Relaxed point defects in GaLiZn10Ge8Se16S12 (C2)

Each is one defect in a periodic cell, named by the atoms that it adds and removes. Nearby atoms may have rearranged, and its site needn't be the most stable one. Unless it was free, the lattice is the bulk crystal's, which may come from another functional.

As in place of one Se atom (AsGa2Ge16Li2S24Se31Zn20, charge +1), loosely relaxed in r2SCAN+rVV10:
96
Lattice="0 -11.1237 0 -11.3612 0 0.0023 2.8437 0 -17.5953" pbc="T T T"
Li 2.817 -5.607 -17.574
Zn 0.029 -8.389 -17.507
Zn -5.695 -2.822 -17.463
Se -1.38 -9.878 -16.217
Se -7.12 -9.724 -16.197
Se 1.369 -6.937 -16.153
Se -7.075 -4.289 -16.165
Se -1.432 -4.19 -16.198
Se -4.327 -1.359 -16.164
Se 1.424 -1.411 -16.225
Se -4.222 -6.995 -16.143
Zn -2.414 -8.195 -15.004
Zn -8.504 -2.894 -14.864
Zn -8.597 -8.311 -14.783
Zn -2.901 -2.742 -14.839
Zn 0.055 -11.101 -14.712
Zn -0.032 -5.625 -14.707
Zn -5.636 -5.505 -14.676
Zn -5.777 -0.068 -14.717
Se -7.111 -6.968 -13.365
Se 1.486 -4.252 -13.365
Se -1.45 -1.395 -13.386
Se -7.388 -1.331 -13.369
Se 1.543 -9.799 -13.279
Se -4.147 -4.135 -13.255
Se -1.553 -6.919 -13.223
As -4.267 -10.187 -13.035
Ge -5.747 -2.652 -12.34
Ge 0.015 -2.818 -12.184
Ge -5.74 -8.431 -12.087
Ge 0.032 -8.369 -12.14
S -4.435 -0.786 -11.451
S -1.31 -9.7 -10.962
S -4.378 -6.99 -11.009
S 1.359 -7.003 -10.982
S -1.32 -4.156 -10.998
S 1.324 -1.464 -10.976
S -6.921 -3.921 -10.941
S -7.205 -9.504 -10.781
Ge 0.028 -5.564 -9.894
Ge -5.633 -5.49 -9.933
Ge -0.017 -0.05 -9.884
Ge -5.802 -10.887 -9.812
S 1.402 -9.872 -8.757
S -1.4 -6.865 -8.788
S -7.083 -6.768 -8.825
S -9.936 -4.229 -8.79
S -4.201 -4.206 -8.814
S -7.021 -1.288 -8.779
S -1.501 -1.328 -8.818
S -4.242 -9.738 -8.739
Ge -8.507 -5.514 -7.662
Ge -2.808 -5.541 -7.677
Ge -2.852 -11.118 -7.645
Ge -8.512 -0.028 -7.64
S -7.175 -9.697 -6.597
S -1.497 -9.683 -6.602
S -9.835 -6.986 -6.623
S -4.156 -6.97 -6.608
S -7.161 -4.092 -6.591
S -1.474 -4.119 -6.585
S -9.848 -1.471 -6.601
S -4.189 -1.424 -6.569
Ge -8.512 -8.335 -5.428
Ge -2.831 -8.329 -5.415
Ge -8.513 -2.79 -5.381
Ge -2.831 -2.784 -5.416
Se -10.035 -9.784 -4.326
Se -6.985 -6.901 -4.318
Se -4.358 -4.223 -4.306
Se -1.308 -1.347 -4.305
Se -4.307 -9.745 -4.233
Se -1.348 -6.932 -4.22
Se -9.993 -4.205 -4.21
Se -7.045 -1.374 -4.2
Zn -8.527 -11.055 -2.873
Zn -8.512 -5.647 -2.874
Zn -2.832 -5.5 -2.88
Zn -2.836 -0.067 -2.888
Zn -5.744 -8.359 -2.822
Zn 0.092 -8.331 -2.82
Zn -5.608 -2.778 -2.804
Zn -0.073 -2.813 -2.803
Se -7.086 -9.777 -1.436
Se -1.385 -9.762 -1.418
Se -4.258 -6.961 -1.4
Se -9.943 -6.913 -1.417
Se -7.09 -4.208 -1.393
Se -1.411 -4.234 -1.417
Se -9.939 -1.401 -1.402
Se -4.276 -1.338 -1.437
Zn -8.522 -8.362 -0.167
Zn -2.857 -2.789 -0.189
Ga -5.675 -5.585 -0.004
Li -5.747 -0.052 -0.007
Ga -11.346 -0.023 -0.005

As in place of one Se atom (AsGa2Ge16Li2S24Se31Zn20, atomic moments summing to 0.5 μB), relaxed in r2SCAN+rVV10:
96
Lattice="0 -11.1237 0 -11.3612 0 0.0023 2.8437 0 -17.5953" pbc="T T T"
Li -8.514 -5.58 -17.589
Ga -2.831 -5.59 -17.573
Li -2.839 -0.013 -17.564
Zn 0.031 -8.346 -17.46
Zn -5.684 -2.819 -17.466
Se -7.111 -9.754 -16.189
Se -1.376 -9.788 -16.18
Se 1.434 -6.918 -16.158
Se -7.09 -4.247 -16.167
Se -1.42 -4.187 -16.192
Se -4.281 -1.381 -16.182
Se 1.438 -1.404 -16.197
Se -4.219 -6.984 -16.148
Zn -8.577 -8.328 -14.77
Zn -8.455 -2.839 -14.803
Zn -2.914 -2.776 -14.802
Zn 0.042 -11.063 -14.724
Zn -2.665 -8.394 -14.731
Zn 0.002 -5.631 -14.727
Zn -5.662 -5.516 -14.711
Zn -5.739 -0.132 -14.722
As -4.277 -9.748 -13.505
Se -7.15 -6.927 -13.355
Se 1.487 -4.221 -13.367
Se -1.461 -1.379 -13.397
Se 1.55 -9.796 -13.264
Se -1.497 -6.882 -13.253
Se -4.147 -4.218 -13.271
Se -7.271 -1.36 -13.283
Ge 0.029 -8.341 -12.162
Ge -5.68 -2.754 -12.203
Ge 0.004 -2.797 -12.195
Ge -5.671 -8.351 -12.147
S -4.362 -1.283 -11.116
S -1.326 -9.689 -10.996
S -4.339 -6.978 -10.968
S 1.362 -7.005 -10.965
S -6.978 -4.08 -10.963
S -1.323 -4.127 -10.984
S 1.32 -1.45 -10.987
S -7.05 -9.62 -10.909
Ge -5.713 -11.082 -9.9
Ge 0.021 -5.557 -9.909
Ge -5.658 -5.542 -9.897
Ge -0.017 -0.024 -9.906
S -4.262 -9.809 -8.779
S 1.409 -9.845 -8.786
S -1.4 -6.86 -8.789
S -7.087 -6.842 -8.781
S -9.931 -4.247 -8.784
S -4.238 -4.232 -8.78
S -7.081 -1.32 -8.791
S -1.444 -1.319 -8.79
Ge -2.848 -11.123 -7.667
Ge -8.512 -5.55 -7.661
Ge -2.819 -5.553 -7.674
Ge -8.517 -0.024 -7.675
S -7.181 -9.706 -6.605
S -1.498 -9.687 -6.606
S -9.853 -6.992 -6.596
S -4.161 -6.992 -6.607
S -7.176 -4.117 -6.585
S -1.485 -4.129 -6.581
S -9.854 -1.454 -6.598
S -4.182 -1.43 -6.581
Ge -8.513 -8.349 -5.429
Ge -2.832 -8.343 -5.415
Ge -8.515 -2.783 -5.395
Ge -2.834 -2.782 -5.417
Se -10.031 -9.788 -4.309
Se -6.988 -6.919 -4.309
Se -4.355 -4.221 -4.3
Se -1.311 -1.346 -4.301
Se -4.309 -9.751 -4.223
Se -1.356 -6.943 -4.213
Se -9.987 -4.198 -4.209
Se -7.041 -1.379 -4.199
Zn -8.518 -11.059 -2.859
Zn -8.509 -5.647 -2.872
Zn -2.837 -5.504 -2.869
Zn -2.834 -0.067 -2.874
Zn -5.743 -8.369 -2.8
Zn 0.087 -8.336 -2.806
Zn -5.605 -2.777 -2.79
Zn -0.065 -2.803 -2.801
Se -7.085 -9.785 -1.413
Se -1.401 -9.75 -1.406
Se -4.259 -6.956 -1.392
Se -9.931 -6.922 -1.416
Se -7.084 -4.213 -1.393
Se -1.408 -4.226 -1.423
Se -9.944 -1.393 -1.395
Se -4.264 -1.344 -1.422
Zn -2.838 -2.787 -0.157
Zn -8.504 -8.349 -0.129
Ga 0.001 -0.012 0

As in place of one Se atom (AsGa4Ge32Li4S48Se63Zn40, charge -1), relaxed in r2SCAN+rVV10:
192
Lattice="11.3612 -11.1237 -0.0023 11.3612 11.1237 -0.0023 -2.8437 0 17.5953" pbc="T T T"
Ga 11.369 -11.11 0.007
Li 11.36 -5.566 0
Ga 17.026 -5.571 0.002
Li 5.68 -0.005 0.011
Zn 8.523 -8.347 0.145
Zn 2.829 -2.786 0.14
Zn 14.2 -2.788 0.143
Zn 8.523 2.786 0.137
Se 9.943 -6.915 1.421
Se 7.084 -4.177 1.4
Se 12.783 -4.222 1.419
Se 4.236 -1.353 1.404
Se 9.948 -1.386 1.395
Se 15.623 -1.348 1.417
Se 18.455 1.343 1.417
Se 1.423 1.371 1.412
Se 7.105 1.366 1.399
Se 12.77 1.38 1.392
Se 4.278 4.167 1.408
Se 9.955 4.221 1.407
Se 15.627 4.178 1.393
Se 7.089 6.942 1.392
Se 12.769 6.897 1.412
Se 9.95 9.742 1.395
Zn 11.334 -8.299 2.811
Zn 11.434 -2.81 2.796
Zn 16.967 -2.771 2.8
Zn 5.583 -2.742 2.791
Zn 8.51 0.085 2.846
Zn 11.28 2.795 2.797
Zn 17.113 2.762 2.799
Zn 11.44 8.326 2.802
Zn 8.517 -5.632 2.861
Zn 14.184 -5.539 2.879
Zn 14.191 -0.074 2.863
Zn 19.895 0.073 2.865
Zn 5.669 2.656 2.872
Zn 8.519 5.487 2.862
Zn 14.206 5.639 2.864
Zn 2.934 0.005 2.958
Se 9.998 -4.199 4.214
Se 7.032 -1.352 4.208
Se 18.404 -1.365 4.206
Se 15.675 1.364 4.209
Se 12.72 4.194 4.204
Se 9.998 6.928 4.21
Se 10.052 -9.776 4.298
Se 6.991 -6.901 4.303
Se 12.716 -6.921 4.253
Se 4.359 -4.218 4.303
Se 15.718 -4.226 4.297
Se 1.309 -1.344 4.296
Se 12.668 -1.34 4.299
As 4.447 1.238 4.331
Se 10.04 1.339 4.299
Se 7.002 4.221 4.272
Ge 2.919 2.705 5.333
Ge 8.523 -8.344 5.408
Ge 2.814 -2.785 5.414
Ge 8.512 -2.773 5.381
Ge 14.193 -2.788 5.408
Ge 8.508 2.79 5.401
Ge 14.194 2.78 5.389
Ge 8.519 8.341 5.392
S 9.851 -6.988 6.591
S 7.186 -4.117 6.587
S 12.856 -4.114 6.604
S 4.14 -1.48 6.643
S 9.845 -1.442 6.592
S 15.531 -1.424 6.578
S 7.187 1.429 6.593
S 12.866 1.441 6.591
S 18.547 1.426 6.584
S 1.502 1.483 6.629
S 4.152 4.133 6.605
S 9.849 4.132 6.593
S 15.523 4.115 6.596
S 7.185 7.008 6.595
S 12.847 6.964 6.583
S 9.848 9.683 6.593
Ge 8.517 -5.552 7.668
Ge 14.19 -5.577 7.662
Ge 2.816 0.023 7.653
Ge 8.519 0.003 7.672
Ge 14.2 0.003 7.666
Ge 19.876 -0.009 7.671
Ge 8.516 5.567 7.669
Ge 14.19 5.554 7.672
S 9.923 -9.825 8.802
S 7.098 -6.868 8.782
S 12.753 -6.864 8.794
S 4.252 -4.264 8.795
S 15.59 -4.259 8.814
S 9.928 -4.247 8.797
S 1.424 -1.299 8.805
S 7.101 -1.3 8.802
S 12.784 -1.309 8.786
S 18.445 -1.307 8.791
S 4.256 1.309 8.788
S 9.949 1.301 8.794
S 15.614 1.311 8.79
S 7.097 4.263 8.791
S 12.774 4.253 8.807
S 9.935 6.874 8.795
Ge 5.675 -5.572 9.907
Ge 11.351 -5.554 9.912
Ge -0.004 -0.006 9.91
Ge 5.667 0.007 9.903
Ge 11.363 -0.009 9.909
Ge 17.035 0.008 9.909
Ge 5.666 5.562 9.905
Ge 11.354 5.569 9.912
S 10.016 -6.983 11.003
S 7.007 -4.139 10.995
S 12.684 -4.115 10.993
S 4.339 -1.432 10.993
S 10.029 -1.443 10.99
S 15.7 -1.422 10.996
S 1.323 1.433 10.997
S 7.002 1.437 10.993
S 12.697 1.423 10.996
S 18.369 1.445 10.989
S 4.344 4.118 10.99
S 10.023 4.132 10.996
S 15.709 4.116 10.99
S 7.004 6.99 10.997
S 12.684 7.006 10.993
S 10.025 9.685 10.997
Ge 11.353 -8.339 12.172
Ge 5.674 -2.781 12.169
Ge 11.355 -2.782 12.193
Ge 17.034 -2.781 12.168
Ge 5.674 2.78 12.186
Ge 11.361 2.778 12.167
Ge 17.04 2.78 12.192
Ge 11.355 8.346 12.192
Se 9.829 -9.782 13.283
Se 12.882 -6.902 13.284
Se 4.149 -4.222 13.282
Se 15.503 -4.221 13.272
Se 7.201 -1.345 13.284
Se 18.562 -1.339 13.276
Se 9.832 1.34 13.276
Se 12.887 4.218 13.277
Se 7.153 -6.928 13.379
Se 9.877 -4.196 13.378
Se 1.472 -1.364 13.377
Se 12.833 -1.367 13.377
Se 4.195 1.366 13.374
Se 15.561 1.366 13.375
Se 7.149 4.197 13.372
Se 9.877 6.929 13.373
Zn 11.361 -5.634 14.727
Zn 5.667 -5.49 14.723
Zn 5.679 -0.069 14.72
Zn 17.046 -0.07 14.722
Zn -0.011 0.074 14.729
Zn 11.347 0.069 14.72
Zn 11.365 5.493 14.712
Zn 5.659 5.631 14.716
Zn 8.589 -8.327 14.794
Zn 2.905 -2.765 14.787
Zn 8.443 -2.8 14.79
Zn 14.266 -2.769 14.786
Zn 2.762 2.761 14.793
Zn 8.583 2.795 14.779
Zn 14.127 2.764 14.787
Zn 8.445 8.331 14.785
Se 9.937 -6.914 16.172
Se 7.097 -4.217 16.17
Se 12.783 -4.178 16.187
Se 9.929 -1.384 16.19
Se 15.617 -1.351 16.163
Se 4.253 -1.349 16.165
Se 1.417 1.347 16.173
Se 12.778 1.346 16.164
Se 7.11 1.378 16.184
Se 18.463 1.381 16.188
Se 4.242 4.186 16.187
Se 9.937 4.209 16.155
Se 15.609 4.179 16.191
Se 7.094 6.91 16.157
Se 12.785 6.937 16.183
Se 9.921 9.746 16.187
Zn 11.356 2.78 17.446
Zn 11.358 -8.346 17.475
Zn 5.672 -2.783 17.451
Zn 17.039 -2.784 17.451
Ga 2.836 -5.561 17.592
Ga 8.514 -0.005 17.589
Li 14.197 -0.005 17.588
Li 8.518 5.561 17.573
